Relaxed structures from a DFT study of an adlayer of CH3O on Al-terminated θ-CuAl2(001)

They can include metastable forms and reference structures, such as a clean host or a free molecule. Learned potentials proposed many of the starting structures, and made any amorphous part.

A slab (Al64C10Cu24H30O10), relaxed in rev-vdW-DF2 with the first 48 atoms held:
138
Lattice="12.0884 0 0 0 12.0884 0 0 0 25" pbc="T T F"
Al 3.979 0.957 6
Al 10.023 0.957 6
Al 0.957 2.065 6
Al 7.001 2.065 6
Al 5.088 3.979 6
Al 11.132 3.979 6
Al 2.065 5.088 6
Al 8.11 5.088 6
Al 3.979 7.001 6
Al 10.023 7.001 6
Al 0.957 8.11 6
Al 7.001 8.11 6
Al 5.088 10.023 6
Al 11.132 10.023 6
Al 2.065 11.132 6
Al 8.11 11.132 6
Cu 0 0 7.218
Cu 6.044 0 7.218
Cu 3.022 3.022 7.218
Cu 9.066 3.022 7.218
Cu 0 6.044 7.218
Cu 6.044 6.044 7.218
Cu 3.022 9.066 7.218
Cu 9.066 9.066 7.218
Al 2.065 0.957 8.435
Al 8.11 0.957 8.435
Al 5.088 2.065 8.435
Al 11.132 2.065 8.435
Al 0.957 3.979 8.435
Al 7.001 3.979 8.435
Al 3.979 5.088 8.435
Al 10.023 5.088 8.435
Al 2.065 7.001 8.435
Al 8.11 7.001 8.435
Al 5.088 8.11 8.435
Al 11.132 8.11 8.435
Al 0.957 10.023 8.435
Al 7.001 10.023 8.435
Al 3.979 11.132 8.435
Al 10.023 11.132 8.435
Cu 0 0 9.653
Cu 6.044 0 9.653
Cu 3.022 3.022 9.653
Cu 9.066 3.022 9.653
Cu 0 6.044 9.653
Cu 6.044 6.044 9.653
Cu 3.022 9.066 9.653
Cu 9.066 9.066 9.653
Al 3.888 0.897 10.709
Al 6.904 2.164 10.741
Al 8.169 5.107 10.705
Al 0.969 8.148 10.743
Al 5.125 9.959 10.721
Al 11.164 10 10.71
Al 10.066 0.959 10.812
Al 0.943 2.099 10.793
Al 11.127 4.037 10.819
Al 10.023 7.003 10.77
Al 6.988 8.085 10.816
Al 8.192 11.172 10.758
Al 2.044 5.09 10.93
Al 3.97 6.998 10.855
Al 2.014 11.105 10.905
Al 4.945 4.108 10.991
Cu 12.056 6.121 12.024
Cu 6.109 0.025 12.136
Cu 9.038 8.978 12.148
Cu 0.072 0.021 12.19
Cu 2.913 3.051 12.173
Cu 9.069 3.069 12.157
Cu 6.051 6.082 12.167
Cu 3.025 9.121 12.169
Al 6.889 9.905 12.849
Al 8.265 0.882 12.883
Al 5.004 2.07 12.904
Al 11.282 2.245 12.885
Al 8.371 6.688 12.933
Al 3.99 11.215 12.858
Al 6.984 3.982 12.96
Al 1.978 7.067 12.993
Al 11.291 8.246 12.975
Al 10.265 10.861 13.107
Al 1.893 1.151 13.408
Al 4.768 7.836 13.426
Al 10.818 4.77 13.545
Al 0.998 10.121 13.489
Al 3.79 5.248 13.565
Al 1.318 3.727 14.1
O 3.208 0.09 14.242
O 9.199 11.957 14.199
O 5.935 3.026 14.278
O 9.456 5.824 14.313
O 5.987 9.023 14.25
O 4.541 6.614 14.863
O 1.466 2.065 15.021
O 2.826 4.427 14.989
O 12.036 4.676 15.047
O 1.214 10.391 15.237
H 6.64 1.322 15.271
H 6.546 6.739 15.44
C 6.48 2.4 15.451
C 3.631 0.111 15.614
C 9.302 0.053 15.616
H 8.032 4.971 15.588
C 8.975 5.538 15.635
C 6.047 9.474 15.609
H 6.244 10.558 15.627
H 7.446 2.858 15.712
H 1.163 6.262 15.689
H 11.503 6.576 15.743
H 4.721 12.063 15.656
H 11.614 1.886 15.763
C 5.585 6.337 15.799
H 9.37 1.127 15.851
H 5.703 5.249 15.93
C 0.184 5.808 15.911
H 0.598 0.463 16.025
C 0.555 1.564 16.006
H 10.206 11.635 15.988
H 3.368 1.082 16.055
H 2.01 8.639 16.063
H 6.86 8.956 16.143
H 5.088 9.278 16.114
H 8.417 11.713 16.116
H 9.72 4.94 16.179
H 8.802 6.482 16.179
H 0.241 8.833 16.236
C 1.203 9.389 16.217
H 3.119 11.391 16.154
H 5.775 2.523 16.29
C 3.041 4.377 16.398
H 3.922 3.753 16.628
H 3.202 5.39 16.798
H 5.344 6.787 16.777
H 2.167 3.931 16.895
H 0.829 1.968 16.996
H 0.155 5.481 16.964
H 1.349 9.839 17.219

A slab (Al64C10Cu24H30O10), relaxed in rev-vdW-DF2 with the first 48 atoms held:
138
Lattice="12.0884 0 0 0 12.0884 0 0 0 25" pbc="T T F"
Al 3.979 0.957 6
Al 10.023 0.957 6
Al 0.957 2.065 6
Al 7.001 2.065 6
Al 5.088 3.979 6
Al 11.132 3.979 6
Al 2.065 5.088 6
Al 8.11 5.088 6
Al 3.979 7.001 6
Al 10.023 7.001 6
Al 0.957 8.11 6
Al 7.001 8.11 6
Al 5.088 10.023 6
Al 11.132 10.023 6
Al 2.065 11.132 6
Al 8.11 11.132 6
Cu 0 0 7.218
Cu 6.044 0 7.218
Cu 3.022 3.022 7.218
Cu 9.066 3.022 7.218
Cu 0 6.044 7.218
Cu 6.044 6.044 7.218
Cu 3.022 9.066 7.218
Cu 9.066 9.066 7.218
Al 2.065 0.957 8.435
Al 8.11 0.957 8.435
Al 5.088 2.065 8.435
Al 11.132 2.065 8.435
Al 0.957 3.979 8.435
Al 7.001 3.979 8.435
Al 3.979 5.088 8.435
Al 10.023 5.088 8.435
Al 2.065 7.001 8.435
Al 8.11 7.001 8.435
Al 5.088 8.11 8.435
Al 11.132 8.11 8.435
Al 0.957 10.023 8.435
Al 7.001 10.023 8.435
Al 3.979 11.132 8.435
Al 10.023 11.132 8.435
Cu 0 0 9.653
Cu 6.044 0 9.653
Cu 3.022 3.022 9.653
Cu 9.066 3.022 9.653
Cu 0 6.044 9.653
Cu 6.044 6.044 9.653
Cu 3.022 9.066 9.653
Cu 9.066 9.066 9.653
Al 3.889 0.893 10.654
Al 6.872 2.154 10.736
Al 8.16 5.093 10.726
Al 0.947 8.172 10.717
Al 8.194 11.184 10.729
Al 10.066 0.969 10.817
Al 0.933 2.087 10.794
Al 11.119 4.043 10.839
Al 10.024 7.014 10.771
Al 6.964 8.097 10.82
Al 5.114 10.018 10.79
Al 2.034 5.149 10.935
Al 3.984 7.008 10.866
Al 11.12 10.035 10.861
Al 1.995 11.096 10.864
Al 4.926 4.086 11.002
Cu 12.036 6.169 12.05
Cu 6.085 0.021 12.11
Cu 9.056 8.986 12.107
Cu 3.122 9.15 12.126
Cu 9.062 3.049 12.174
Cu 2.849 3.128 12.151
Cu 6.079 6.034 12.18
Cu 0.009 12.034 12.241
Al 8.238 0.856 12.865
Al 11.325 2.218 12.902
Al 8.391 6.681 12.934
Al 6.959 9.951 12.881
Al 3.878 11.37 12.929
Al 4.763 1.912 13.02
Al 6.886 3.836 12.961
Al 1.867 7.278 13.1
Al 11.331 8.296 13.131
Al 2.002 1.064 13.351
Al 4.871 7.88 13.368
Al 10.23 10.796 13.379
Al 3.687 5.359 13.541
Al 1.26 10.154 13.497
Al 10.847 4.75 13.558
Al 1.348 3.642 14.153
O 5.783 2.905 14.274
O 9.454 5.779 14.323
O 6.009 9.095 14.267
O 9.112 12.008 14.283
O 10.627 9.535 14.716
O 4.53 6.704 14.809
O 1.656 1.98 15
O 2.814 4.483 14.982
O 12.044 4.606 15.072
H 6.723 1.301 15.245
H 8.781 8.697 15.248
O 1.564 10.466 15.221
H 9.698 1.6 15.387
H 7.98 4.748 15.394
H 4.52 10.019 15.432
C 9.509 0.522 15.531
C 6.233 2.263 15.479
H 6.486 6.947 15.516
C 5.6 9.789 15.465
H 6.158 10.735 15.548
C 8.885 5.353 15.572
H 1.081 6.259 15.723
C 9.697 9.118 15.713
H 5.77 5.339 15.792
C 5.552 6.419 15.771
H 10.431 0.044 15.896
H 11.406 6.414 15.902
H 0.895 0.354 16.05
H 6.947 2.913 16.008
C 0.16 5.711 15.98
H 2.329 8.673 15.993
C 0.969 1.448 16.143
H 5.364 2.065 16.126
H 9.616 4.739 16.122
H 12.05 1.895 16.218
H 8.619 6.231 16.18
C 1.62 9.496 16.233
H 8.706 0.383 16.273
H 10.164 8.347 16.349
H 5.815 9.158 16.341
C 3.078 4.464 16.386
H 0.628 9.031 16.416
H 9.406 9.965 16.355
H 4.017 3.924 16.588
H 3.158 5.492 16.774
H 5.218 6.736 16.773
H 2.263 3.947 16.914
H 0.223 5.334 17.014
H 1.538 1.697 17.055
H 1.955 9.961 17.18

A slab (Al64C10Cu24H30O10), relaxed in rev-vdW-DF2 with the first 48 atoms held:
138
Lattice="12.0884 0 0 0 12.0884 0 0 0 25" pbc="T T F"
Al 3.979 0.957 6
Al 10.023 0.957 6
Al 0.957 2.065 6
Al 7.001 2.065 6
Al 5.088 3.979 6
Al 11.132 3.979 6
Al 2.065 5.088 6
Al 8.11 5.088 6
Al 3.979 7.001 6
Al 10.023 7.001 6
Al 0.957 8.11 6
Al 7.001 8.11 6
Al 5.088 10.023 6
Al 11.132 10.023 6
Al 2.065 11.132 6
Al 8.11 11.132 6
Cu 0 0 7.218
Cu 6.044 0 7.218
Cu 3.022 3.022 7.218
Cu 9.066 3.022 7.218
Cu 0 6.044 7.218
Cu 6.044 6.044 7.218
Cu 3.022 9.066 7.218
Cu 9.066 9.066 7.218
Al 2.065 0.957 8.435
Al 8.11 0.957 8.435
Al 5.088 2.065 8.435
Al 11.132 2.065 8.435
Al 0.957 3.979 8.435
Al 7.001 3.979 8.435
Al 3.979 5.088 8.435
Al 10.023 5.088 8.435
Al 2.065 7.001 8.435
Al 8.11 7.001 8.435
Al 5.088 8.11 8.435
Al 11.132 8.11 8.435
Al 0.957 10.023 8.435
Al 7.001 10.023 8.435
Al 3.979 11.132 8.435
Al 10.023 11.132 8.435
Cu 0 0 9.653
Cu 6.044 0 9.653
Cu 3.022 3.022 9.653
Cu 9.066 3.022 9.653
Cu 0 6.044 9.653
Cu 6.044 6.044 9.653
Cu 3.022 9.066 9.653
Cu 9.066 9.066 9.653
Al 3.888 0.897 10.71
Al 6.904 2.164 10.741
Al 8.169 5.107 10.705
Al 0.969 8.148 10.743
Al 5.126 9.958 10.721
Al 11.164 10 10.71
Al 10.066 0.959 10.812
Al 0.943 2.099 10.793
Al 11.127 4.037 10.819
Al 10.023 7.003 10.77
Al 6.988 8.085 10.816
Al 8.193 11.172 10.758
Al 2.044 5.089 10.929
Al 3.97 6.998 10.854
Al 2.014 11.105 10.906
Al 4.945 4.108 10.991
Cu 12.056 6.121 12.024
Cu 6.11 0.025 12.136
Cu 9.038 8.978 12.148
Cu 0.072 0.021 12.19
Cu 2.913 3.051 12.173
Cu 9.069 3.069 12.157
Cu 6.051 6.082 12.167
Cu 3.025 9.121 12.169
Al 6.889 9.904 12.849
Al 8.266 0.881 12.883
Al 5.005 2.07 12.904
Al 11.281 2.245 12.886
Al 8.373 6.687 12.933
Al 3.991 11.214 12.858
Al 6.984 3.982 12.96
Al 1.979 7.065 12.992
Al 11.291 8.245 12.975
Al 10.266 10.86 13.108
Al 1.893 1.15 13.407
Al 4.768 7.835 13.426
Al 10.82 4.77 13.546
Al 0.997 10.121 13.49
Al 3.79 5.247 13.565
Al 1.32 3.725 14.101
O 3.211 0.092 14.242
O 9.2 11.956 14.2
O 5.936 3.025 14.278
O 9.458 5.824 14.313
O 5.987 9.022 14.25
O 4.542 6.613 14.863
O 1.466 2.063 15.021
O 2.829 4.424 14.991
O 12.038 4.676 15.048
O 1.218 10.389 15.238
H 6.639 1.321 15.271
C 6.484 2.399 15.45
H 6.546 6.738 15.439
C 9.301 0.049 15.616
C 3.634 0.117 15.613
H 8.035 4.973 15.592
C 8.978 5.541 15.637
C 6.046 9.472 15.609
H 6.245 10.556 15.628
H 7.453 2.854 15.705
H 1.168 6.261 15.69
H 11.508 6.577 15.742
H 4.724 12.056 15.655
H 11.616 1.885 15.768
C 5.586 6.336 15.799
H 9.371 1.123 15.854
H 5.704 5.248 15.93
C 0.188 5.808 15.911
H 0.599 0.46 16.023
H 3.384 1.095 16.048
C 0.557 1.561 16.007
H 2.059 8.641 16.028
H 10.204 11.629 15.989
H 6.857 8.953 16.144
H 5.087 9.278 16.114
H 8.415 11.71 16.115
H 9.724 4.944 16.182
H 8.805 6.486 16.178
C 1.248 9.38 16.21
H 3.113 11.407 16.159
H 5.783 2.527 16.292
H 0.294 8.813 16.254
C 3.044 4.375 16.399
H 3.926 3.753 16.628
H 3.203 5.388 16.8
H 5.345 6.786 16.777
H 2.171 3.926 16.897
H 0.834 1.962 16.997
H 0.159 5.482 16.964
H 1.418 9.825 17.211

A slab (Al64C12Cu24H36O12), relaxed in rev-vdW-DF2 with the first 48 atoms held:
148
Lattice="12.0884 0 0 0 12.0884 0 0 0 25" pbc="T T F"
Al 3.979 0.957 6
Al 10.023 0.957 6
Al 0.957 2.065 6
Al 7.001 2.065 6
Al 5.088 3.979 6
Al 11.132 3.979 6
Al 2.065 5.088 6
Al 8.11 5.088 6
Al 3.979 7.001 6
Al 10.023 7.001 6
Al 0.957 8.11 6
Al 7.001 8.11 6
Al 5.088 10.023 6
Al 11.132 10.023 6
Al 2.065 11.132 6
Al 8.11 11.132 6
Cu 0 0 7.218
Cu 6.044 0 7.218
Cu 3.022 3.022 7.218
Cu 9.066 3.022 7.218
Cu 0 6.044 7.218
Cu 6.044 6.044 7.218
Cu 3.022 9.066 7.218
Cu 9.066 9.066 7.218
Al 2.065 0.957 8.435
Al 8.11 0.957 8.435
Al 5.088 2.065 8.435
Al 11.132 2.065 8.435
Al 0.957 3.979 8.435
Al 7.001 3.979 8.435
Al 3.979 5.088 8.435
Al 10.023 5.088 8.435
Al 2.065 7.001 8.435
Al 8.11 7.001 8.435
Al 5.088 8.11 8.435
Al 11.132 8.11 8.435
Al 0.957 10.023 8.435
Al 7.001 10.023 8.435
Al 3.979 11.132 8.435
Al 10.023 11.132 8.435
Cu 0 0 9.653
Cu 6.044 0 9.653
Cu 3.022 3.022 9.653
Cu 9.066 3.022 9.653
Cu 0 6.044 9.653
Cu 6.044 6.044 9.653
Cu 3.022 9.066 9.653
Cu 9.066 9.066 9.653
Al 3.933 0.875 10.734
Al 9.977 0.875 10.735
Al 0.907 2.132 10.719
Al 6.951 2.132 10.719
Al 5.103 3.994 10.781
Al 11.147 3.994 10.781
Al 2.129 5.146 10.784
Al 8.173 5.146 10.784
Al 5.116 9.979 10.758
Al 11.16 9.979 10.757
Al 2.053 11.117 10.798
Al 8.097 11.117 10.798
Al 0.989 8.042 10.868
Al 7.033 8.042 10.869
Al 4.02 7.077 10.995
Al 10.064 7.077 10.995
Cu 3.009 3.007 12.054
Cu 9.053 3.006 12.055
Cu 3.046 9.119 12.093
Cu 9.09 9.119 12.093
Cu 5.977 0.012 12.18
Cu 12.021 0.012 12.18
Cu 0.035 5.988 12.187
Cu 6.079 5.988 12.187
Al 2.124 0.915 12.832
Al 8.169 0.914 12.833
Al 5.167 2.2 12.841
Al 11.212 2.2 12.841
Al 0.785 9.922 12.879
Al 6.83 9.922 12.879
Al 3.846 5.156 12.988
Al 9.889 5.156 12.989
Al 1.229 4.216 13.309
Al 7.272 4.215 13.309
Al 4.138 10.925 13.363
Al 10.183 10.924 13.363
Al 1.153 7.54 13.753
Al 7.197 7.541 13.753
Al 4.274 8.203 14.018
Al 10.319 8.201 14.017
O 2.994 0.066 14.269
O 9.04 0.066 14.269
O 6.04 3.128 14.272
O 12.087 3.129 14.272
O 2.544 4.772 14.569
O 8.585 4.771 14.57
O 2.683 7.603 14.925
O 8.727 7.602 14.925
O 4.346 9.881 14.945
O 10.39 9.879 14.946
O 5.729 7.498 15.062
O 11.774 7.496 15.062
H 3.028 2.86 15.279
H 9.073 2.858 15.278
H 1.227 12.027 15.361
H 7.274 12.027 15.364
C 2.308 11.888 15.503
C 8.355 11.888 15.504
C 0.014 2.564 15.589
C 6.057 2.561 15.588
C 2.95 3.907 15.631
C 8.992 3.905 15.632
H 5.212 1.86 15.694
H 11.258 1.863 15.695
H 0.948 2.019 15.775
H 6.99 2.016 15.773
H 0.266 5.629 15.796
H 6.309 5.63 15.796
H 0.172 9.988 15.847
H 6.216 9.99 15.847
H 2.495 10.853 15.817
H 8.543 10.853 15.819
H 4.566 5.995 15.914
H 10.611 5.993 15.914
H 3.933 4.208 16.015
H 9.974 4.207 16.017
C 5.571 6.426 15.998
C 11.617 6.425 15.997
C 5.162 10.245 16.052
C 11.206 10.243 16.053
H 5.085 11.332 16.232
H 11.129 11.329 16.233
H 2.676 0.492 16.282
H 8.723 0.494 16.282
H 5.953 3.36 16.34
H 11.999 3.364 16.34
C 2.519 7.678 16.347
C 8.564 7.675 16.347
H 2.225 3.963 16.46
H 8.266 3.958 16.46
H 1.677 8.343 16.601
H 7.723 8.341 16.602
H 2.322 6.675 16.762
H 8.366 6.672 16.761
H 3.431 8.079 16.811
H 9.476 8.074 16.811
H 5.717 6.797 17.028
H 11.763 6.797 17.028
H 4.834 9.716 16.963
H 10.878 9.712 16.963

A slab (Al64C12Cu24H36O12), relaxed in rev-vdW-DF2 with the first 48 atoms held:
148
Lattice="12.0884 0 0 0 12.0884 0 0 0 25" pbc="T T F"
Al 3.979 0.957 6
Al 10.023 0.957 6
Al 0.957 2.065 6
Al 7.001 2.065 6
Al 5.088 3.979 6
Al 11.132 3.979 6
Al 2.065 5.088 6
Al 8.11 5.088 6
Al 3.979 7.001 6
Al 10.023 7.001 6
Al 0.957 8.11 6
Al 7.001 8.11 6
Al 5.088 10.023 6
Al 11.132 10.023 6
Al 2.065 11.132 6
Al 8.11 11.132 6
Cu 0 0 7.218
Cu 6.044 0 7.218
Cu 3.022 3.022 7.218
Cu 9.066 3.022 7.218
Cu 0 6.044 7.218
Cu 6.044 6.044 7.218
Cu 3.022 9.066 7.218
Cu 9.066 9.066 7.218
Al 2.065 0.957 8.435
Al 8.11 0.957 8.435
Al 5.088 2.065 8.435
Al 11.132 2.065 8.435
Al 0.957 3.979 8.435
Al 7.001 3.979 8.435
Al 3.979 5.088 8.435
Al 10.023 5.088 8.435
Al 2.065 7.001 8.435
Al 8.11 7.001 8.435
Al 5.088 8.11 8.435
Al 11.132 8.11 8.435
Al 0.957 10.023 8.435
Al 7.001 10.023 8.435
Al 3.979 11.132 8.435
Al 10.023 11.132 8.435
Cu 0 0 9.653
Cu 6.044 0 9.653
Cu 3.022 3.022 9.653
Cu 9.066 3.022 9.653
Cu 0 6.044 9.653
Cu 6.044 6.044 9.653
Cu 3.022 9.066 9.653
Cu 9.066 9.066 9.653
Al 3.917 0.853 10.707
Al 9.955 0.862 10.702
Al 6.96 2.135 10.717
Al 0.861 2.172 10.711
Al 2.114 5.131 10.746
Al 5.087 3.982 10.807
Al 8.115 5.147 10.787
Al 10.075 7.062 10.782
Al 7.036 8.035 10.779
Al 5.114 9.982 10.769
Al 11.147 9.979 10.776
Al 2.034 11.101 10.8
Al 11.077 4.064 10.88
Al 3.997 7.08 10.911
Al 0.997 8.068 10.874
Al 8.062 11.065 10.887
Cu 3.015 2.996 12.04
Cu 0.104 6.027 12.117
Cu 9.099 9.032 12.097
Cu 3.07 9.119 12.116
Cu 8.991 3.195 12.23
Cu 6.01 6.044 12.177
Cu 6.028 11.961 12.219
Cu 11.971 12.086 12.173
Al 2.091 0.914 12.798
Al 8.22 0.961 12.822
Al 5.159 2.068 12.813
Al 11.159 2.184 12.846
Al 9.795 5.552 12.944
Al 0.799 9.952 12.918
Al 3.775 5.232 12.95
Al 6.76 9.522 12.959
Al 1.182 4.207 13.261
Al 7.121 4.292 13.448
Al 10.139 10.822 13.384
Al 4.129 10.919 13.415
Al 0.892 7.575 13.849
O 9.043 0.039 14.23
O 2.957 0.104 14.248
O 5.925 3.011 14.228
O 0.055 3.055 14.239
Al 9.92 8.078 14.231
Al 4.036 8.198 14.191
Al 6.93 7.014 14.308
O 2.507 4.839 14.478
O 10.258 9.822 14.989
O 4.221 9.91 15.039
O 7.224 5.245 15.09
O 11.532 7.462 15.142
O 2.391 7.696 15.085
H 2.948 2.951 15.276
O 5.348 7.374 15.341
H 7.27 12.064 15.315
H 1.249 0.283 15.426
O 8.427 7.687 15.351
C 2.316 0.026 15.53
H 10.912 5.501 15.473
C 8.357 12.002 15.481
C 5.988 2.511 15.564
C 11.73 2.891 15.598
C 2.972 4.021 15.555
H 5.277 1.676 15.68
H 10.686 3.224 15.718
H 6.999 2.149 15.797
H 4.007 4.287 15.803
H 6.144 10.021 15.818
H 0.065 10.196 15.751
H 11.793 1.825 15.878
H 8.548 3.873 15.926
H 8.591 11.032 15.933
H 2.399 11.094 15.928
C 11.509 6.292 15.963
H 0.445 5.914 16.113
C 11.097 10.213 16.072
C 5.104 10.267 16.098
H 2.795 0.736 16.227
H 8.68 0.725 16.158
C 8.088 4.849 16.156
H 5.727 3.309 16.275
H 0.287 3.475 16.267
H 8.891 5.583 16.29
H 5.035 11.351 16.292
H 2.345 4.184 16.449
C 2.126 8.084 16.444
H 10.843 11.24 16.391
H 3.997 6.334 16.542
H 1.157 8.596 16.51
C 5.018 6.731 16.58
C 8.275 8.17 16.689
H 7.941 9.22 16.699
H 5.708 5.896 16.761
H 2.908 8.767 16.804
H 11.069 6.526 16.95
H 10.969 9.531 16.927
H 4.84 9.727 17.023
H 7.52 4.755 17.1
H 2.098 7.197 17.102
H 7.537 7.562 17.233
H 9.236 8.104 17.224
H 5.09 7.449 17.417

A slab (Al64C12Cu24H36O12), relaxed in rev-vdW-DF2 with the first 48 atoms held:
148
Lattice="12.0884 0 0 0 12.0884 0 0 0 25" pbc="T T F"
Al 3.979 0.957 6
Al 10.023 0.957 6
Al 0.957 2.065 6
Al 7.001 2.065 6
Al 5.088 3.979 6
Al 11.132 3.979 6
Al 2.065 5.088 6
Al 8.11 5.088 6
Al 3.979 7.001 6
Al 10.023 7.001 6
Al 0.957 8.11 6
Al 7.001 8.11 6
Al 5.088 10.023 6
Al 11.132 10.023 6
Al 2.065 11.132 6
Al 8.11 11.132 6
Cu 0 0 7.218
Cu 6.044 0 7.218
Cu 3.022 3.022 7.218
Cu 9.066 3.022 7.218
Cu 0 6.044 7.218
Cu 6.044 6.044 7.218
Cu 3.022 9.066 7.218
Cu 9.066 9.066 7.218
Al 2.065 0.957 8.435
Al 8.11 0.957 8.435
Al 5.088 2.065 8.435
Al 11.132 2.065 8.435
Al 0.957 3.979 8.435
Al 7.001 3.979 8.435
Al 3.979 5.088 8.435
Al 10.023 5.088 8.435
Al 2.065 7.001 8.435
Al 8.11 7.001 8.435
Al 5.088 8.11 8.435
Al 11.132 8.11 8.435
Al 0.957 10.023 8.435
Al 7.001 10.023 8.435
Al 3.979 11.132 8.435
Al 10.023 11.132 8.435
Cu 0 0 9.653
Cu 6.044 0 9.653
Cu 3.022 3.022 9.653
Cu 9.066 3.022 9.653
Cu 0 6.044 9.653
Cu 6.044 6.044 9.653
Cu 3.022 9.066 9.653
Cu 9.066 9.066 9.653
Al 3.918 0.865 10.738
Al 9.973 0.889 10.726
Al 6.961 2.125 10.703
Al 0.87 2.179 10.676
Al 5.107 3.973 10.733
Al 8.158 5.124 10.746
Al 5.142 9.953 10.742
Al 2.162 5.17 10.761
Al 10.08 7.086 10.81
Al 11.144 9.982 10.773
Al 2.03 11.109 10.811
Al 8.084 11.106 10.826
Al 11.091 4.054 10.859
Al 7.044 7.97 10.929
Al 1.007 8.061 10.866
Al 4.099 7.09 11.096
Cu 2.983 3.002 12.024
Cu 0.094 6.015 12.107
Cu 9.085 9.076 12.097
Cu 3.066 9.15 12.085
Cu 9.041 3.128 12.177
Cu 5.964 12.068 12.168
Cu 11.961 12.054 12.19
Cu 6.186 5.778 12.301
Al 2.043 0.942 12.792
Al 8.18 0.939 12.806
Al 5.175 2.222 12.789
Al 11.248 2.2 12.841
Al 9.765 5.524 12.927
Al 0.775 9.898 12.918
Al 6.814 9.861 12.925
Al 3.89 5.081 12.989
Al 1.237 4.285 13.299
Al 10.141 10.809 13.438
Al 4.078 10.996 13.37
Al 7.439 4.089 13.834
Al 0.805 7.519 13.873
Al 6.888 7.466 13.936
O 8.997 0.031 14.201
O 2.91 0.158 14.248
O 0.113 3.105 14.236
Al 9.874 8.067 14.205
Al 3.923 8.286 14.151
O 5.951 2.902 14.343
O 2.617 4.791 14.535
O 2.358 7.67 15.042
O 10.199 9.788 15.039
O 4.185 9.964 14.985
O 11.443 7.424 15.138
O 5.328 7.471 15.125
H 6.348 1.024 15.193
H 2.815 2.816 15.218
O 8.308 7.663 15.247
H 1.14 0.232 15.347
O 8.19 4.054 15.444
C 9.14 0.593 15.513
H 8.77 1.63 15.523
C 5.974 2.021 15.484
C 2.206 12.074 15.489
C 11.727 3.031 15.59
H 10.654 3.284 15.628
C 2.97 3.853 15.565
H 5.617 5.47 15.636
H 10.559 5.601 15.648
H 6.069 10.432 15.741
H 10.201 0.607 15.801
H 4.027 3.964 15.836
H 2.287 11.031 15.827
H 4.948 1.899 15.87
H 12.083 10.088 15.873
H 11.882 2.009 15.973
C 11.288 6.329 16.047
C 5.141 6.38 16.039
C 5.022 10.33 16.083
H 0.203 3.726 16.224
H 0.167 5.826 16.193
H 4.073 6.18 16.18
C 11.026 10.003 16.184
H 8.574 12.071 16.239
H 2.637 0.657 16.252
H 6.62 2.447 16.259
H 8.104 9.467 16.304
H 2.352 4.037 16.46
C 2.182 7.852 16.456
C 8.055 8.379 16.471
H 4.684 11.291 16.504
C 8.057 4.589 16.725
H 8.155 5.69 16.726
H 1.277 8.446 16.654
H 10.726 10.923 16.707
H 7.061 8.12 16.857
H 3.047 8.381 16.881
H 10.935 9.159 16.883
H 4.983 9.559 16.868
H 5.6 6.621 17.012
H 10.931 6.699 17.026
H 2.084 6.875 16.96
H 7.083 4.343 17.202
H 8.811 8.096 17.222
H 8.848 4.183 17.388
